Relaxed structures: P6/mmm YGa2(10-11) on Pm-3m SrMg(100)

4 cells of YGa2(10-11) on 5 of SrMg(100), with [1-210] along [010]; the film is strained by +0.4% and −4.5% in the plane and +1.2% along its normal. The learned potential PET-MAD placed the film on the substrate, for up to three pairs of terminations. DFT then relaxed up to 6 Å on each side of the interface, with the rest of the substrate held and the rest of the film rigid, and the same atoms of each slab alone.

The interface (40 Ga, 15 Mg, 15 Sr and 20 Y atoms), relaxed in r2SCAN+rVV10:
90
Lattice="4.1791 0 0 0 20.8954 0 0 0 38.4" pbc="T T F"
Sr 4.177 0.006 7.367
Sr 4.177 4.185 7.367
Sr 4.177 8.364 7.367
Sr 4.177 12.543 7.367
Sr 4.177 16.722 7.367
Mg 2.089 2.093 9.436
Mg 2.089 6.272 9.436
Mg 2.089 10.451 9.436
Mg 2.089 14.63 9.436
Mg 2.089 18.809 9.436
Sr 4.176 0 11.496
Sr 4.176 4.179 11.496
Sr 4.176 8.358 11.496
Sr 4.176 12.537 11.496
Sr 4.176 16.716 11.496
Mg 2.087 1.876 13.473
Mg 2.087 14.912 13.569
Mg 2.087 18.788 13.921
Mg 2.087 6.746 14.014
Mg 2.087 10.017 14.007
Sr 4.177 4.07 15.108
Sr 4.177 12.689 15.206
Sr 4.177 0.287 15.858
Sr 4.177 16.547 16.009
Sr 4.177 8.356 16.754
Mg 2.088 5.601 17.129
Mg 2.088 11.121 17.16
Mg 2.087 18.913 17.243
Mg 2.088 2.622 17.556
Mg 2.088 14.151 17.708
Ga 4.178 12.226 18.906
Ga 4.178 1.675 19.151
Ga 2.088 7.179 19.183
Ga 2.088 17.027 19.194
Ga 4.178 18.364 19.588
Y 4.178 4.854 19.807
Y 2.088 20.565 19.902
Y 4.178 15.228 20.044
Y 2.088 10.054 20.085
Ga 2.088 12.966 20.218
Ga 2.088 2.587 20.27
Ga 4.178 7.771 20.309
Ga 4.178 19.652 21.961
Ga 2.088 4.111 22.096
Ga 4.178 9.319 22.147
Ga 2.088 14.44 22.192
Y 2.088 17.52 22.432
Y 4.178 1.855 22.491
Y 4.178 12.295 22.531
Y 2.088 7.097 22.554
Ga 4.178 4.901 22.992
Ga 4.178 15.373 23
Ga 2.088 20.533 22.96
Ga 2.089 10.082 23.081
Ga 2.088 1.217 24.839
Ga 4.177 6.441 24.839
Ga 2.088 11.665 24.839
Ga 4.177 16.889 24.839
Y 2.089 4.206 25.29
Y 0 9.43 25.29
Y 2.089 14.653 25.29
Y 0 19.877 25.29
Ga 4.177 1.972 25.744
Ga 2.088 7.196 25.744
Ga 4.177 12.42 25.744
Ga 2.088 17.644 25.744
Ga 4.175 3.56 27.543
Ga 2.086 8.784 27.543
Ga 4.175 14.008 27.543
Ga 2.086 19.232 27.543
Y 2.09 1.316 27.966
Y 0 6.54 27.966
Y 2.09 11.764 27.966
Y 0 16.987 27.966
Ga 2.086 4.359 28.488
Ga 4.176 9.583 28.488
Ga 2.086 14.807 28.488
Ga 4.176 20.031 28.488
Ga 4.175 0.773 30.349
Ga 2.085 5.997 30.349
Ga 4.175 11.221 30.349
Ga 2.085 16.445 30.349
Y 4.174 3.78 30.692
Y 2.084 9.004 30.692
Y 4.174 14.228 30.692
Y 2.084 19.451 30.692
Ga 2.085 1.82 31.113
Ga 4.175 7.044 31.113
Ga 2.085 12.268 31.113
Ga 4.175 17.492 31.113

The strained slab of P6/mmm YGa2(10-11) alone (40 Ga and 20 Y atoms), relaxed in r2SCAN+rVV10:
60
Lattice="4.1791 0 0 0 20.8954 0 0 0 25.6" pbc="T T F"
Ga 0.001 1.557 6.922
Ga 2.091 6.781 6.921
Ga 0.001 12.005 6.921
Ga 2.091 17.229 6.92
Y 0.002 4.803 7.332
Y 2.091 10.027 7.332
Y 0.001 15.251 7.332
Y 2.091 20.474 7.332
Ga 2.091 2.571 7.709
Ga 0.001 7.795 7.708
Ga 2.091 13.019 7.708
Ga 0.001 18.242 7.709
Ga 2.091 4.21 9.536
Ga 0.002 9.434 9.536
Ga 2.091 14.658 9.537
Ga 0.002 19.883 9.536
Y 0.002 1.982 10.074
Y 2.091 7.206 10.073
Y 0.002 12.43 10.073
Y 2.091 17.654 10.073
Ga 0.002 4.91 10.563
Ga 2.092 10.134 10.563
Ga 0.002 15.358 10.563
Ga 2.092 20.581 10.564
Ga 2.091 1.282 12.347
Ga 0.002 6.506 12.347
Ga 2.091 11.73 12.347
Ga 0.002 16.954 12.347
Y 2.093 4.271 12.797
Y 0.004 9.495 12.797
Y 2.093 14.719 12.797
Y 0.004 19.942 12.797
Ga 0.002 2.038 13.252
Ga 2.091 7.261 13.252
Ga 0.002 12.485 13.252
Ga 2.091 17.709 13.252
Ga 0 3.625 15.05
Ga 2.09 8.849 15.05
Ga 0 14.073 15.05
Ga 2.09 19.297 15.05
Y 2.094 1.381 15.474
Y 0.004 6.605 15.474
Y 2.094 11.829 15.474
Y 0.004 17.052 15.474
Ga 2.09 4.424 15.995
Ga 0 9.648 15.995
Ga 2.09 14.872 15.995
Ga 0 20.096 15.995
Ga 0 0.839 17.856
Ga 2.089 6.062 17.856
Ga 0 11.286 17.856
Ga 2.089 16.51 17.856
Y 4.178 3.845 18.2
Y 2.088 9.069 18.2
Y 4.178 14.293 18.2
Y 2.088 19.517 18.2
Ga 2.089 1.886 18.62
Ga 4.178 7.109 18.62
Ga 2.089 12.333 18.62
Ga 4.178 17.557 18.62

The interface (40 Ga, 15 Mg, 15 Sr and 20 Y atoms), relaxed in r2SCAN+rVV10:
90
Lattice="4.1791 0 0 0 20.8954 0 0 0 38.4" pbc="T T F"
Mg 2.089 2.089 6.82
Mg 2.089 6.268 6.82
Mg 2.089 10.447 6.82
Mg 2.089 14.626 6.82
Mg 2.089 18.805 6.82
Sr 0 0 8.863
Sr 0 4.179 8.863
Sr 0 8.358 8.863
Sr 0 12.537 8.863
Sr 0 16.716 8.863
Mg 2.093 2.092 10.953
Mg 2.093 6.272 10.953
Mg 2.093 10.451 10.953
Mg 2.093 14.63 10.953
Mg 2.093 18.809 10.953
Sr 0.017 4.124 12.843
Sr 0.012 12.613 12.949
Sr 0.015 0.039 12.976
Sr 0.012 16.703 13.023
Sr 0.018 8.334 13.2
Mg 2.111 5.818 14.905
Mg 2.097 18.887 14.917
Mg 2.132 2.262 14.951
Mg 2.111 10.76 14.982
Mg 2.113 14.546 15.109
Sr 0.074 0.189 17.074
Sr 4.125 16.875 17.123
Sr 0.083 4.035 17.371
Sr 0.105 12.556 17.413
Sr 2.284 8.165 17.529
Ga 2.225 1.401 19.388
Ga 0.167 6.577 19.578
Ga 2.243 11.603 19.733
Ga 0.176 16.7 20.169
Y 2.254 14.771 20.35
Ga 2.263 17.966 20.357
Ga 0.141 2.252 20.468
Y 2.239 4.48 20.498
Y 0.162 9.601 20.508
Y 0.169 20.142 20.511
Ga 2.255 7.385 20.723
Ga 0.157 12.564 20.679
Ga 0.165 14.147 22.543
Ga 0.157 3.574 22.594
Ga 2.256 19.266 22.556
Ga 2.252 8.827 22.671
Y 2.249 1.437 22.974
Y 0.162 6.65 23.049
Y 2.251 11.891 23.053
Y 0.167 17.147 23.14
Ga 2.248 4.46 23.5
Ga 0.162 9.701 23.521
Ga 2.255 14.879 23.54
Ga 0.165 20.153 23.494
Ga 0.161 0.779 25.352
Ga 2.251 6.003 25.352
Ga 0.161 11.227 25.352
Ga 2.251 16.451 25.352
Y 0.163 3.768 25.802
Y 2.252 8.992 25.802
Y 0.163 14.215 25.802
Y 2.252 19.439 25.802
Ga 2.251 1.535 26.257
Ga 0.161 6.758 26.257
Ga 2.251 11.982 26.257
Ga 0.161 17.206 26.257
Ga 2.249 3.122 28.055
Ga 0.159 8.346 28.055
Ga 2.249 13.57 28.055
Ga 0.159 18.794 28.055
Y 0.163 0.878 28.479
Y 2.253 6.102 28.479
Y 0.163 11.325 28.479
Y 2.253 16.549 28.479
Ga 0.16 3.921 29
Ga 2.249 9.145 29
Ga 0.16 14.369 29
Ga 2.249 19.593 29
Ga 2.248 0.335 30.861
Ga 0.159 5.559 30.861
Ga 2.248 10.783 30.861
Ga 0.159 16.007 30.861
Y 2.247 3.342 31.205
Y 0.158 8.566 31.205
Y 2.247 13.79 31.205
Y 0.158 19.014 31.205
Ga 0.159 1.383 31.625
Ga 2.248 6.606 31.625
Ga 0.159 11.83 31.625
Ga 2.248 17.054 31.625
